Relaxed surfaces of In11Ni9RbCs (R3m)

Miller indices refer to the conventional cell with roughly a = 5.2 Å, c = 58.9 Å. A slab's termination, or an adsorbate's site, needn't be the most stable one. Unless it was free, the lattice is the bulk crystal's, which may come from another functional.

A (0001) slab (1 Cs, 11 In, 9 Ni and 1 Rb atoms), relaxed in r2SCAN+rVV10 with the first 16 atoms held:
22
Lattice="5.2034 0 0 -2.6017 4.5063 0 0 0 33.7795" pbc="T T F"
In 0 0 12.665
Ni 2.602 0.004 12.718
Ni 1.304 2.251 12.718
Ni 3.899 2.251 12.718
In 2.602 1.502 14.866
In 0 3.004 14.857
In 0 0 17.018
Ni -1.298 2.255 17.018
Ni 1.298 2.255 17.018
Ni 0 4.503 17.018
In 2.602 1.502 19.17
In 0 3.004 19.179
Ni 2.602 0.004 21.318
Ni 1.304 2.251 21.318
Ni 3.899 2.251 21.318
In 0 0 21.354
Cs 0 0 8.067
In 2.602 1.502 10.525
In 0 3.004 10.532
In 2.602 1.502 23.511
In 0 3.004 23.504
Rb 0 0 25.732

A (01-12) slab (3 Cs, 33 In, 27 Ni and 3 Rb atoms), relaxed in r2SCAN+rVV10 with the first 22 atoms held:
66
Lattice="5.2034 0 0 0 19.8888 0 0 0 29.241" pbc="T T F"
In 2.602 11.898 12.645
In 0 2.926 12.793
Ni 2.602 2.891 12.784
In 2.602 16.165 13.297
Rb 0 7.113 13.433
Ni 1.297 13.938 13.718
Ni 3.906 13.938 13.718
In 2.602 0.55 13.95
In 0 11.653 14.127
Ni 1.304 18.189 14.364
Ni 3.899 18.189 14.364
In 2.602 4.817 14.602
In 0 15.948 14.783
Ni 1.297 2.55 15.017
Ni 3.906 2.55 15.017
Cs 2.602 9.121 15.259
In 0 0.313 15.433
In 2.602 13.545 15.935
Ni 0 13.598 15.939
In 0 4.612 16.09
Ni 0 17.847 16.596
In 2.602 17.848 16.593
Rb 2.602 6.77 7.627
In 2.602 3.323 8.327
In 0 12.767 8.324
Ni 0 3.529 8.512
In 0 16.883 8.95
In 0 1.144 9.346
Ni 1.287 14.68 9.396
Ni 3.916 14.68 9.396
In 2.602 12.367 9.602
In 0 5.557 10.03
Ni 1.254 18.89 10.029
Ni 3.949 18.89 10.029
In 2.602 16.703 10.268
Ni 1.29 3.223 10.579
Ni 3.913 3.223 10.579
Cs 0 9.631 10.568
In 2.602 1.012 10.949
In 2.602 5.305 11.546
In 0 14.222 11.548
Ni 2.602 14.314 11.465
Ni 2.602 18.543 12.133
In 0 18.545 12.208
In 0 11.171 17.133
Ni 0 2.196 17.246
In 2.602 2.276 17.181
In 0 15.48 17.763
Rb 2.602 6.713 18.096
Ni 1.306 13.236 18.141
Ni 3.897 13.236 18.141
In 0 19.703 18.433
In 2.602 10.866 18.628
Ni 1.322 17.492 18.809
Ni 3.882 17.492 18.809
In 0 4.187 19.113
Ni 1.295 1.857 19.322
Ni 3.908 1.857 19.322
In 2.602 15.195 19.398
In 2.602 19.63 19.973
Ni 2.602 12.816 20.219
In 2.602 3.778 20.366
In 0 12.989 20.393
Ni 2.602 17.259 20.846
In 0 17.172 21.04
Cs 0 9.321 21.072

A (10-11) slab (3 Cs, 33 In, 27 Ni and 3 Rb atoms), relaxed in r2SCAN+rVV10 with the first 26 atoms held:
66
Lattice="5.2034 0 0 -2.6017 19.7179 0 0 0 29.5292" pbc="T T F"
Ni 0 4.632 12.351
In 2.602 4.668 12.353
Ni 0 0.345 12.687
In 2.602 0.344 12.683
In 0 15.722 13.015
Ni 2.602 15.775 13.007
Cs 0 11.26 13.356
In 0 6.919 13.687
In 0 2.614 14.016
In 2.602 18.022 14.346
Ni 1.304 4.804 14.604
Ni 3.899 4.804 14.604
In 2.602 13.717 14.674
Ni 1.298 0.516 14.928
Ni 3.906 0.516 14.928
In 2.602 7.055 15.183
Ni -1.297 15.947 15.259
Ni 1.297 15.947 15.259
In 2.602 2.719 15.515
In 0 18.146 15.843
In 0 13.813 16.174
Rb 0 9.234 16.523
In 0 5.011 16.846
Ni 2.602 4.975 16.845
In 0 0.688 17.176
Ni 2.602 0.688 17.18
Cs 2.602 11.655 7.88
In 0 0.006 8.198
Ni 2.602 0.066 8.397
In 2.602 15.422 8.53
Ni 0 15.288 8.705
In 2.602 6.387 9.276
In 2.602 2.369 9.429
In 0 17.614 9.677
Ni 1.28 4.424 10.215
Ni 3.923 4.424 10.215
In 0 13.274 10.206
Ni 1.326 0.152 10.445
Ni 3.878 0.152 10.445
In 0 6.727 10.602
Ni -1.306 15.584 10.797
Ni 1.306 15.584 10.797
In 0 2.327 10.988
In 2.602 17.796 11.334
Rb 2.602 9.088 11.725
In 2.602 13.429 11.665
In 2.602 16.062 17.442
Ni 0 16.156 17.53
In 2.602 7.266 18.238
Cs 2.602 11.457 18.292
In 2.602 2.964 18.539
In 0 18.449 18.909
Ni 1.29 5.137 19.076
Ni 3.913 5.137 19.076
Ni 1.268 0.897 19.348
Ni 3.935 0.897 19.348
In 0 14.107 19.263
Ni -1.322 16.378 19.622
Ni 1.322 16.378 19.622
In 0 7.451 19.733
In 0 2.992 20.156
In 2.602 18.538 20.261
In 2.602 14.429 20.629
Ni 0 5.335 21.141
In 2.602 5.166 21.328
Rb 2.602 8.663 22.063

A (02-21) slab (5 Cs, 55 In, 45 Ni and 5 Rb atoms), relaxed in r2SCAN+rVV10 with the first 44 atoms held:
110
Lattice="5.2034 0 0 -2.6017 39.3498 0 0 0 28.6361" pbc="T T F"
In 0 26.007 12.19
Cs 0 30.357 12.356
Ni 1.304 15.208 12.531
Ni 3.899 15.208 12.531
In 0 34.829 12.527
Ni 2.602 34.883 12.525
Ni 1.298 19.504 12.691
Ni 3.906 19.504 12.691
In 0 39.179 12.693
Ni 2.602 39.179 12.697
Ni 0 4.126 12.853
In 2.602 4.162 12.859
Ni -1.304 23.801 12.859
Ni 1.304 23.801 12.859
Rb 2.602 8.394 13.02
In 2.602 12.984 13.196
In 2.602 17.325 13.361
In 2.602 21.626 13.526
In 2.602 25.971 13.692
In 2.602 32.648 13.947
In 2.602 36.962 14.112
In 0 1.932 14.277
In 0 6.246 14.441
Cs 0 10.596 14.608
In 0 15.068 14.778
Ni 2.602 15.122 14.776
Ni -1.297 34.796 14.782
Ni 1.297 34.796 14.782
In 0 19.418 14.944
Ni 2.602 19.418 14.948
Ni -1.304 39.093 14.943
Ni 1.304 39.093 14.943
Ni 1.304 4.04 15.111
Ni 3.899 4.04 15.111
Ni 2.602 23.715 15.104
In 0 23.751 15.11
Rb 0 27.983 15.272
In 0 32.572 15.447
In 0 36.914 15.613
In 2.602 1.865 15.777
In 2.602 6.21 15.943
In 2.602 12.887 16.198
In 2.602 17.201 16.363
In 2.602 21.521 16.528
Rb 0 7.294 7.327
In 2.602 39.338 8.195
In 0 4.026 8.374
Ni 0 39.287 8.391
Ni 2.602 4.382 8.505
Cs 2.602 11.37 9.482
In 0 37.037 9.52
In 2.602 2.136 9.622
In 0 32.998 9.561
Rb 2.602 27.117 9.752
In 2.602 6.52 9.858
In 2.602 15.247 10.268
Ni 0 15.146 10.439
In 2.602 19.572 10.411
Ni -1.32 35.014 10.385
Ni 1.32 35.014 10.385
Ni -1.279 39.28 10.45
Ni 1.279 39.28 10.45
Ni 1.304 4.234 10.631
Ni 3.899 4.234 10.631
Ni 0 19.578 10.592
In 2.602 23.664 10.579
Ni 0 23.946 10.743
In 2.602 32.731 10.851
In 2.602 37.133 11.078
In 0 2.042 11.274
In 0 6.398 11.397
In 0 12.987 11.739
In 0 17.349 11.695
In 0 21.711 11.88
In 2.602 25.814 16.779
Ni 1.289 15.044 17.005
Ni 3.914 15.044 17.005
In 2.602 34.641 16.959
Ni 0 34.713 17.042
Ni 1.287 19.334 17.106
Ni 3.917 19.334 17.106
In 2.602 39.008 17.13
Ni 0 39.003 17.215
In 0 4.008 17.297
Ni -1.293 23.591 17.277
Ni 1.293 23.591 17.277
Ni 2.602 3.932 17.381
Rb 0 8.5 17.703
In 0 12.757 17.766
In 0 21.438 17.939
In 0 17.262 17.968
In 0 25.601 18.185
In 0 32.372 18.431
In 0 36.828 18.681
In 2.602 1.706 18.85
In 2.602 6.102 19
Ni 0 14.952 19.06
Ni -1.293 34.654 19.138
Ni 1.293 34.654 19.138
In 2.602 15.074 19.242
Cs 2.602 28.753 19.335
Ni -1.361 38.918 19.343
Ni 1.361 38.918 19.343
Ni 1.292 3.826 19.484
Ni 3.911 3.826 19.484
In 2.602 32.567 19.72
In 2.602 36.721 20.012
In 0 1.692 20.195
In 0 5.851 20.316
Cs 2.602 11.475 20.319

A (11-23) slab (4 Cs, 44 In, 36 Ni and 4 Rb atoms), relaxed in r2SCAN+rVV10 with the first 36 atoms held:
88
Lattice="9.0126 0 0 -1.5021 19.832 0 0 0 27.8181" pbc="T T F"
Ni 2.251 3.07 11.89
Ni 6.757 3.069 11.898
In 7.51 14.153 12.048
Ni 3.008 14.205 12.055
In 1.502 16.325 12.336
In 4.506 16.335 12.337
Ni 3.001 18.468 12.619
In 7.51 18.468 12.619
In 3.004 0.779 12.903
In 6.008 0.769 12.902
In 0 2.935 13.188
Ni 4.51 2.899 13.184
Ni 0.749 14.034 13.348
Ni 5.255 14.035 13.342
In 3.004 5.059 13.469
In 6.008 5.08 13.472
Rb 0 7.133 13.744
Ni 0.753 18.298 13.906
Ni 5.259 18.297 13.912
Cs 3.004 9.375 14.041
In 0 11.686 14.346
In 6.008 11.704 14.349
Ni 2.251 2.728 14.477
Ni 6.757 2.729 14.47
In 3.004 13.811 14.628
Ni 7.514 13.864 14.635
In 0 15.993 14.916
In 6.008 15.984 14.915
In 3.004 18.126 15.199
Ni 7.507 18.127 15.199
In 1.502 0.428 15.481
In 7.51 0.437 15.482
Ni 0.004 2.558 15.763
In 4.506 2.593 15.768
Ni 0.749 13.694 15.921
Ni 5.255 13.693 15.928
Cs 3.221 12.015 7.104
Ni 0.855 14.772 8.551
In 0.073 12.424 9.101
Ni 5.191 18.945 9.121
In 6.201 12.531 9.341
In 3.128 14.878 9.536
Ni 7.653 14.644 9.563
In 6.004 16.602 9.62
In 0.029 16.9 9.618
Ni 2.29 3.386 9.656
In 2.878 18.826 10.019
Ni 7.396 18.829 10.111
In 1.509 1.009 10.18
In 7.469 1.253 10.213
Rb 4.359 7.175 10.339
In 4.603 3.177 10.574
Ni 0.071 3.186 10.665
In 7.471 5.228 10.762
Ni 0.784 14.412 10.81
Ni 5.275 14.417 10.776
In 1.381 5.442 10.87
Cs 7.7 9.445 11.062
Ni 0.728 18.655 11.343
Ni 5.23 18.644 11.36
In 1.507 12.027 11.708
In 4.479 12.006 11.698
In 1.454 4.745 16.125
In 7.488 4.768 16.114
Ni 0.73 17.953 16.455
Ni 5.242 17.951 16.474
Rb 4.392 7.113 16.696
In 1.693 11.538 16.889
Ni 2.27 2.341 17.036
Ni 6.797 2.372 17.001
In 4.646 11.259 17.065
In 7.62 13.528 17.229
Ni 3.148 13.597 17.157
Cs 7.888 9.132 17.549
In 1.502 15.516 17.58
In 4.551 15.79 17.681
Ni 2.906 17.785 17.708
In 7.397 17.762 17.798
In 3.02 0.169 18.191
Ni 5.331 13.431 18.184
In 4.562 19.716 18.212
In 0.122 1.867 18.28
Ni 4.664 2.134 18.256
In 3.187 4.2 18.508
In 6.08 4.402 18.728
Ni 0.704 17.651 18.689
Ni 6.865 2.041 19.262
Rb 0.204 4.653 20.555

A (10-14) slab (3 Cs, 33 In, 27 Ni and 3 Rb atoms), relaxed in r2SCAN+rVV10 with the first 26 atoms held:
66
Lattice="5.2034 0 0 0 20.5582 0 0 0 30.2278" pbc="T T F"
In 2.602 4.002 12.5
In 0 17.925 12.957
Ni 2.602 17.926 12.96
In 2.602 11.273 13.419
In 2.602 20.431 13.761
Ni 1.297 2.139 13.857
Ni 3.906 2.139 13.857
In 0 4.462 13.93
In 0 13.762 14.229
Ni 2.602 13.812 14.209
Rb 2.602 6.881 14.761
In 2.602 16.298 15.025
Ni 1.304 18.583 15.11
Ni 3.899 18.583 15.11
In 0 0.303 15.201
Cs 0 9.483 15.537
Ni 0 2.795 16.005
In 2.602 2.831 15.999
In 2.602 12.169 16.286
Ni 1.297 14.472 16.37
Ni 3.906 14.472 16.37
In 0 16.745 16.458
In 0 5.319 16.809
Ni 0 19.243 17.27
In 2.602 19.242 17.266
In 0 12.59 17.728
In 0 2.601 8.422
Cs 2.602 9.32 9.473
In 0 19.124 9.545
In 2.602 3.151 9.589
Ni 1.293 0.81 9.681
Ni 3.91 0.81 9.681
In 2.602 12.844 9.857
Ni 0 12.578 10.088
Rb 0 5.801 10.486
In 0 15.06 10.56
In 2.602 19.481 10.836
Ni 1.269 17.273 10.879
Ni 3.934 17.273 10.879
Ni 2.602 1.445 11.688
In 0 1.525 11.757
In 0 10.78 11.9
Ni 1.295 13.158 12.084
Ni 3.908 13.158 12.084
In 2.602 15.422 12.127
In 0 1.175 18.071
Ni 1.308 3.455 18.136
Ni 3.895 3.455 18.136
In 2.602 5.875 18.336
Ni 0 15.149 18.517
In 2.602 15.054 18.467
In 0 17.665 19.354
Ni 1.323 19.895 19.413
Ni 3.88 19.895 19.413
In 2.602 1.675 19.649
Cs 2.602 10.538 19.803
Ni 2.602 4.127 20.166
In 0 3.733 20.38
Ni 1.291 15.767 20.525
Ni 3.912 15.767 20.525
In 0 13.418 20.622
Rb 0 7.067 20.787
In 2.602 17.948 20.881
Ni 2.602 20.417 21.404
In 0 20.535 21.574
In 2.602 13.981 21.773

A (20-25) slab (5 Cs, 55 In, 45 Ni and 5 Rb atoms), relaxed in r2SCAN+rVV10 with the first 50 atoms held:
110
Lattice="5.2034 0 0 -2.6017 40.032 0 0 0 29.4022" pbc="T T F"
In 0 17.754 12.284
In 0 33.37 12.36
In 0 0.001 12.616
Ni 2.602 0.002 12.62
Ni -1.298 20.017 12.614
Ni 1.298 20.017 12.614
In 2.602 6.647 12.876
In 2.602 22.272 12.95
In 0 13.513 13.094
Rb 0 28.859 13.221
Ni 1.304 15.794 13.425
Ni 3.899 15.794 13.425
Ni 0 35.809 13.419
In 2.602 35.757 13.433
In 2.602 2.406 13.686
In 2.602 18.044 13.758
Ni 1.297 4.648 14.025
Ni 3.906 4.648 14.025
In 0 24.699 14.016
Ni 2.602 24.663 14.018
In 0 6.95 14.348
Cs 2.602 31.362 14.272
In 0 38.192 14.497
In 2.602 13.777 14.573
Ni 1.304 0.424 14.828
Ni 3.899 0.424 14.828
In 0 20.44 14.829
Ni 2.602 20.441 14.833
In 2.602 27.085 15.089
In 0 2.678 15.163
In 0 33.952 15.307
Rb 2.602 9.266 15.434
In 0 16.164 15.646
Ni 2.602 16.216 15.632
Ni -1.304 36.233 15.638
Ni 1.304 36.233 15.638
In 2.602 22.845 15.899
In 2.602 38.483 15.971
Ni 0 5.07 16.232
In 2.602 5.106 16.229
Ni -1.297 25.087 16.238
Ni 1.297 25.087 16.238
Cs 0 11.769 16.486
In 0 27.388 16.561
In 2.602 18.599 16.71
In 2.602 34.216 16.786
Ni 0 0.847 17.046
In 2.602 0.846 17.043
Ni -1.304 20.862 17.041
Ni 1.304 20.862 17.041
Rb 2.602 26.517 7.949
In 0 39.216 8.193
Ni 2.602 39.304 8.387
In 0 5.729 8.725
Cs 0 31.021 9.045
In 0 34.933 9.007
In 0 1.679 9.16
Ni 2.602 34.862 9.194
Ni 1.313 3.804 9.746
Ni 3.89 3.804 9.746
In 2.602 23.547 9.681
Ni 0 23.92 9.735
In 2.602 6.16 9.905
In 2.602 37.283 9.892
In 2.602 19.552 10.375
Ni -1.328 39.603 10.41
Ni 1.328 39.603 10.41
Cs 2.602 12.332 10.53
Ni 0 19.581 10.56
In 0 26.306 10.584
In 2.602 1.787 10.706
In 2.602 33.045 10.93
Rb 0 8.693 11.089
In 2.602 15.814 11.133
Ni -1.296 35.394 11.233
Ni 1.296 35.394 11.233
In 0 21.967 11.322
Ni 0 15.402 11.365
In 0 37.644 11.528
Ni 2.602 4.207 11.807
Ni -1.294 24.248 11.832
Ni 1.294 24.248 11.832
In 0 4.272 11.872
In 2.602 26.527 12.066
In 0 7.526 17.388
In 0 23.017 17.535
In 2.602 14.38 17.602
Ni 1.298 16.678 17.756
Ni 3.905 16.678 17.756
In 0 36.598 17.79
Ni 2.602 36.69 17.859
In 0 18.896 18.121
In 0 3.218 18.185
Ni 0 25.444 18.264
Ni 1.292 5.424 18.367
Ni 3.911 5.424 18.367
In 2.602 25.067 18.481
In 2.602 7.58 18.702
Cs 0 32.02 18.687
In 0 14.816 18.884
Rb 2.602 28.407 18.981
In 2.602 39.106 18.984
Ni 1.345 1.26 19.191
Ni 3.858 1.26 19.191
In 2.602 3.511 19.528
In 2.602 34.783 19.762
Ni -1.292 37.11 19.922
Ni 1.292 37.11 19.922
In 0 39.321 20.334
In 0 35.211 21.002

A (11-20) slab (4 Cs, 44 In, 36 Ni and 4 Rb atoms), relaxed in r2SCAN+rVV10 with the first 38 atoms held:
88
Lattice="9.0126 0 0 3.0042 19.6606 0 0 0 26.7805" pbc="T T F"
In 4.506 0.001 12.089
Ni 9.009 0.001 12.089
In 1.502 2.153 12.089
In 7.51 2.163 12.089
In 4.506 4.337 12.089
Ni 9.017 4.301 12.089
In 1.502 6.501 12.089
In 7.51 6.48 12.089
Rb 4.506 8.573 12.089
Cs 7.51 10.834 12.089
In 4.506 13.165 12.089
In 10.515 13.183 12.089
In 7.51 15.309 12.089
Ni 3.008 15.362 12.089
In 4.506 17.51 12.089
In 10.515 17.501 12.089
Ni 2.255 0.001 13.393
Ni 6.761 0.001 13.387
Ni 2.251 4.301 13.387
Ni 6.757 4.301 13.394
Ni 5.255 15.362 13.387
Ni 9.762 15.362 13.394
In 0 0.001 14.691
Ni 4.503 0.001 14.691
In 3.004 2.163 14.691
In 6.008 2.153 14.691
Ni 4.51 4.301 14.691
In 9.013 4.337 14.691
In 3.004 6.48 14.691
In 6.008 6.501 14.691
Rb 9.013 8.573 14.691
Cs 3.004 10.834 14.691
In 6.008 13.183 14.691
In 9.013 13.165 14.691
In 3.004 15.309 14.691
Ni 7.514 15.362 14.691
In 6.008 17.501 14.691
In 9.013 17.51 14.691
Ni 9.868 15.406 8.548
Ni 6.832 4.301 8.557
Cs 3.355 11.216 8.585
Ni 5.214 19.655 8.565
Rb 8.974 8.271 8.844
In 6.038 2.014 9.348
In 9.073 17.687 9.318
In 2.994 2.261 9.371
In 3.029 6.293 9.439
In 9.136 13.118 9.362
In 6.03 17.4 9.383
In 9.14 4.22 9.473
In 5.957 6.509 9.455
In 3.146 15.418 9.477
In 11.906 19.653 9.465
Ni 4.413 0.009 9.557
Ni 4.615 4.242 9.566
In 6.211 13.383 9.566
Ni 7.683 15.449 9.567
Ni 2.231 0.001 10.819
Ni 6.745 0.008 10.798
Ni 2.27 4.268 10.804
Ni 6.79 4.276 10.826
Ni 5.28 15.397 10.8
Ni 9.8 15.384 10.825
Ni 2.239 0.008 15.982
Ni 6.738 0.001 15.962
Ni 2.284 4.276 15.954
Ni 6.776 4.268 15.976
Ni 5.294 15.384 15.956
Ni 9.786 15.397 15.981
Ni 8.919 0.009 17.224
Ni 9.121 4.242 17.214
In 10.717 13.383 17.215
Ni 3.176 15.449 17.213
In 4.634 4.22 17.307
In 7.535 6.293 17.341
In 1.451 6.509 17.325
In 7.652 15.418 17.303
In 7.4 19.653 17.315
In 1.532 2.014 17.432
In 7.5 2.261 17.409
In 4.63 13.118 17.418
In 10.537 17.4 17.398
In 4.567 17.687 17.463
Rb 4.468 8.271 17.937
Ni 2.326 4.301 18.223
Cs 7.861 11.216 18.195
Ni 5.361 15.406 18.233
Ni 9.72 19.655 18.216

A (20-25) slab (5 Cs, 55 In, 45 Ni and 5 Rb atoms), relaxed in r2SCAN+rVV10 with the first 40 atoms held:
110
Lattice="5.2034 0 0 -2.6017 40.032 0 0 0 27.5172" pbc="T T F"
In 0 5.801 11.806
In 0 21.426 11.88
In 2.602 12.667 12.024
Rb 2.602 28.014 12.151
Ni 2.602 34.964 12.349
Ni 1.297 14.949 12.355
Ni 3.906 14.949 12.355
In 0 34.912 12.363
In 0 1.561 12.616
In 0 17.199 12.688
Ni 0 23.817 12.949
In 2.602 23.854 12.946
Ni 1.304 3.803 12.955
Ni 3.899 3.803 12.955
Cs 0 30.516 13.203
In 2.602 6.104 13.278
In 2.602 37.347 13.427
In 0 12.931 13.503
Ni 0 19.595 13.763
In 2.602 19.594 13.76
Ni -1.304 39.61 13.758
Ni 1.304 39.61 13.758
In 0 26.24 14.019
In 2.602 1.833 14.094
In 2.602 33.106 14.237
Rb 0 8.42 14.365
In 2.602 15.319 14.576
Ni 0 15.37 14.562
Ni -1.297 35.388 14.568
Ni 1.297 35.388 14.568
In 0 21.999 14.829
In 0 37.638 14.901
Ni 2.602 4.224 15.162
In 0 4.26 15.159
Ni -1.304 24.241 15.168
Ni 1.304 24.241 15.168
Cs 2.602 10.923 15.416
In 2.602 26.543 15.491
In 0 17.754 15.64
In 0 33.37 15.716
In 2.602 0.563 8.158
Cs 2.601 29.595 8.322
In 0.001 4.877 8.504
In 0 23.065 8.535
Ni 1.4 2.786 8.697
Ni 3.804 2.786 8.697
Ni 2.602 23.125 8.717
In 2.604 12.56 8.803
In 0 36.471 9.092
Rb 2.603 7.145 9.255
In 0 18.764 9.343
Ni -1.25 38.73 9.443
Ni 1.25 38.73 9.443
Ni 2.602 18.806 9.498
In 0 0.891 9.624
In 2.602 25.489 9.618
In 0 32.386 9.759
In 0 14.554 10.088
Ni -1.305 34.535 10.226
Ni 1.305 34.535 10.226
Ni 2.602 14.506 10.272
In 2.602 21.166 10.303
In 2.602 36.752 10.402
Cs 0.002 10.247 10.53
Ni 0 3.361 10.699
In 2.602 3.437 10.81
Ni -1.292 23.432 10.768
Ni 1.291 23.432 10.768
In 0 25.752 11.02
In 2.602 16.879 11.079
In 2.602 32.452 11.188
Ni 2.602 39.157 11.527
Ni 1.313 19.184 11.569
Ni 3.891 19.184 11.569
In 0 39.205 11.605
Ni 1.309 20.008 15.949
Ni 3.894 20.008 15.949
In 2.602 40.018 15.914
Ni 2.602 0.034 15.995
In 2.602 6.711 16.328
In 0 13.455 16.486
In 2.602 22.314 16.452
In 2.602 35.703 16.719
Ni 1.297 15.758 16.754
Ni 3.906 15.757 16.754
Ni 0 35.829 16.813
Rb -0.003 28.756 16.903
In 2.602 2.446 17.116
In 2.602 18.028 17.211
Ni 2.601 24.7 17.248
Ni 1.296 4.656 17.297
Ni 3.907 4.656 17.297
In 0 24.647 17.428
In 0 6.822 17.768
In 2.601 13.689 17.902
In 0 38.296 17.891
Ni 2.602 20.384 18.024
Ni 1.253 0.46 18.074
Ni 3.95 0.46 18.074
In 0 20.425 18.176
In 0 2.714 18.429
Cs 2.601 31.732 18.471
In 2.597 26.694 18.662
Ni 2.602 16.066 18.799
Ni -1.397 36.399 18.816
Ni 1.396 36.399 18.816
In 0 16.136 18.981
In -0.001 34.294 18.971
Rb 2.602 9.348 19.153
In 2.601 38.624 19.35

A (11-20) slab (4 Cs, 44 In, 36 Ni and 4 Rb atoms), relaxed in r2SCAN+rVV10 with the first 44 atoms held:
88
Lattice="9.0126 0 0 3.0042 19.6606 0 0 0 25.4896" pbc="T T F"
Ni 2.255 0.001 10.798
Ni 6.761 0.001 10.792
Ni 2.251 4.301 10.792
Ni 6.757 4.301 10.799
Ni 5.255 15.362 10.792
Ni 9.762 15.362 10.799
In 0 0.001 12.096
Ni 4.503 0.001 12.096
In 3.004 2.163 12.096
In 6.008 2.153 12.096
Ni 4.51 4.301 12.096
In 9.013 4.337 12.096
In 3.004 6.48 12.096
In 6.008 6.501 12.096
Rb 9.013 8.573 12.096
Cs 3.004 10.834 12.096
In 6.008 13.183 12.096
In 9.013 13.165 12.096
In 3.004 15.309 12.096
Ni 7.514 15.362 12.096
In 6.008 17.501 12.096
In 9.013 17.51 12.096
Ni 2.255 0.001 13.394
Ni 6.761 0.001 13.4
Ni 2.251 4.301 13.401
Ni 6.757 4.301 13.393
Ni 5.255 15.362 13.4
Ni 9.762 15.362 13.394
In 4.506 0.001 14.698
Ni 9.009 0.001 14.698
In 1.502 2.153 14.698
In 7.51 2.163 14.698
In 4.506 4.337 14.698
Ni 9.017 4.301 14.698
In 1.502 6.501 14.698
In 7.51 6.48 14.698
Rb 4.506 8.573 14.698
Cs 7.51 10.834 14.698
In 4.506 13.165 14.698
In 10.515 13.183 14.698
In 7.51 15.309 14.698
Ni 3.008 15.362 14.698
In 4.506 17.51 14.698
In 10.515 17.501 14.698
Rb 4.327 7.39 7.648
Ni 6.798 0.001 8.449
Ni 2.212 0.028 8.458
Ni 2.181 4.485 8.476
Ni 6.781 4.471 8.462
Ni 5.209 15.241 8.458
Ni 9.824 15.226 8.465
Cs 7.589 10.993 8.762
In 7.492 2.208 9.345
In 1.468 2.213 9.378
In 4.506 17.489 9.368
In 10.525 17.476 9.379
In 4.507 0.002 9.457
Ni 9.007 0.013 9.539
In 4.494 4.225 9.468
Ni 8.978 4.371 9.543
In 7.467 6.659 9.463
In 4.485 13.087 9.507
Ni 3.015 15.333 9.541
In 7.513 15.289 9.46
In 1.369 6.599 9.573
In 10.596 13.106 9.551
Ni 6.777 0.007 16.045
Ni 2.235 4.25 16.037
Ni 5.241 19.657 16.048
Ni 6.777 4.25 16.058
Ni 5.238 15.419 16.051
Ni 9.781 15.417 16.05
Ni 4.504 0.004 17.187
Ni 4.467 4.2 17.18
In 3.004 15.395 17.25
Ni 7.549 15.472 17.18
In 2.978 2.106 17.337
In 5.993 2.122 17.318
In 9.016 4.225 17.252
In 5.895 6.306 17.295
In 6.098 13.379 17.302
In 6.02 17.544 17.321
In 9.036 17.568 17.34
In 3.004 19.649 17.253
In 2.908 6.296 17.439
In 9.092 13.357 17.412
Rb 8.836 8.281 17.918
Cs 3.214 11.087 18.052

A (11-26) slab (5 Cs, 55 In, 45 Ni and 5 Rb atoms), relaxed in r2SCAN+rVV10 with the first 38 atoms held:
110
Lattice="9.0126 0 0 3.0042 20.3375 0 0 0 28.9621" pbc="T T F"
In 6.008 12.924 12.513
In 9.013 12.933 12.515
Rb 4.506 3.628 12.744
Ni 5.255 19.504 12.905
Ni 9.762 19.502 12.912
In 3.004 15.013 13.066
Ni 7.507 15.013 13.066
Ni 5.255 10.523 13.227
Ni 9.762 10.525 13.22
Cs 7.51 5.814 13.322
In 6.008 17.103 13.619
In 9.013 17.094 13.617
In 1.502 8.085 13.924
In 4.506 8.067 13.919
In 3.004 19.205 14.175
Ni 7.515 19.17 14.166
Ni 5.259 14.681 14.321
Ni 9.765 14.68 14.327
In 7.51 10.14 14.467
Ni 3.008 10.191 14.481
In 3.004 0.939 14.724
In 6.008 0.96 14.729
In 4.506 12.268 15.031
In 10.515 12.259 15.028
Rb 9.013 2.962 15.259
Ni 5.255 18.837 15.427
Ni 9.762 18.838 15.42
Ni 3.001 14.348 15.581
In 7.51 14.348 15.581
Ni 5.255 9.859 15.735
Ni 9.762 9.858 15.742
Cs 3.004 5.148 15.838
In 4.506 16.428 16.132
In 10.515 16.437 16.134
In 6.008 7.419 16.439
In 9.013 7.402 16.434
Ni 3.008 18.505 16.681
In 7.51 18.54 16.691
Cs 7.434 9.266 6.672
Ni 9.658 11.675 8.532
In 5.95 18.283 8.635
In 8.961 18.363 8.651
In 1.53 9.338 8.887
In 4.433 9.59 8.975
In 9.016 0.295 9.275
Ni 7.419 20.326 9.278
In 2.771 2.098 9.41
Rb 8.702 4.361 9.54
In 7.388 11.698 9.542
Ni 5.184 16.021 9.51
Ni 9.756 16.113 9.496
Ni 2.882 11.54 9.578
In 5.79 2.097 9.682
In 10.452 13.698 9.79
In 4.478 13.559 9.906
Cs 3.286 6.222 10.251
Ni 5.248 20.118 10.415
Ni 9.768 20.17 10.371
In 7.492 15.645 10.497
Ni 2.989 15.636 10.579
Ni 5.225 11.229 10.737
Ni 9.726 11.173 10.763
In 10.559 17.794 11.146
In 4.44 17.76 11.171
In 9.028 8.667 11.353
In 6.062 8.75 11.356
In 7.514 19.842 11.716
Ni 3.003 19.864 11.715
Ni 5.255 15.314 11.815
Ni 9.76 15.326 11.804
In 2.998 10.768 11.99
Ni 7.533 10.843 11.996
In 1.489 1.684 12.181
In 7.524 1.664 12.184
In 3.002 9.505 16.948
Ni 5.28 14.029 16.853
Ni 9.752 14.029 16.856
Ni 7.525 9.522 16.97
In 1.475 0.296 17.294
In 7.51 0.309 17.294
In 6.043 11.595 17.507
In 9.016 11.603 17.522
Ni 5.261 18.147 17.911
Ni 9.756 18.164 17.909
Ni 7.518 13.71 18.05
In 3.013 13.785 18.05
Rb 4.376 2.604 18.1
Ni 9.744 9.22 18.222
Ni 5.227 9.228 18.255
In 5.973 15.677 18.808
In 9.07 15.686 18.808
In 1.6 6.718 18.921
In 4.526 6.903 19.032
Ni 7.519 17.827 19.149
In 2.999 17.715 19.168
Ni 5.245 13.251 19.313
Ni 9.8 13.269 19.315
Cs 7.719 4.483 19.376
Ni 2.917 8.94 19.43
In 7.394 8.796 19.482
In 6.084 19.997 19.724
In 8.975 20.054 19.752
In 4.485 10.911 20.046
Ni 5.298 17.662 20.196
Ni 9.715 17.689 20.195
In 10.407 10.985 20.285
Ni 9.702 8.566 20.394
Ni 3.005 12.924 20.353
In 7.517 12.957 20.487
Rb 3.037 19.946 21.973
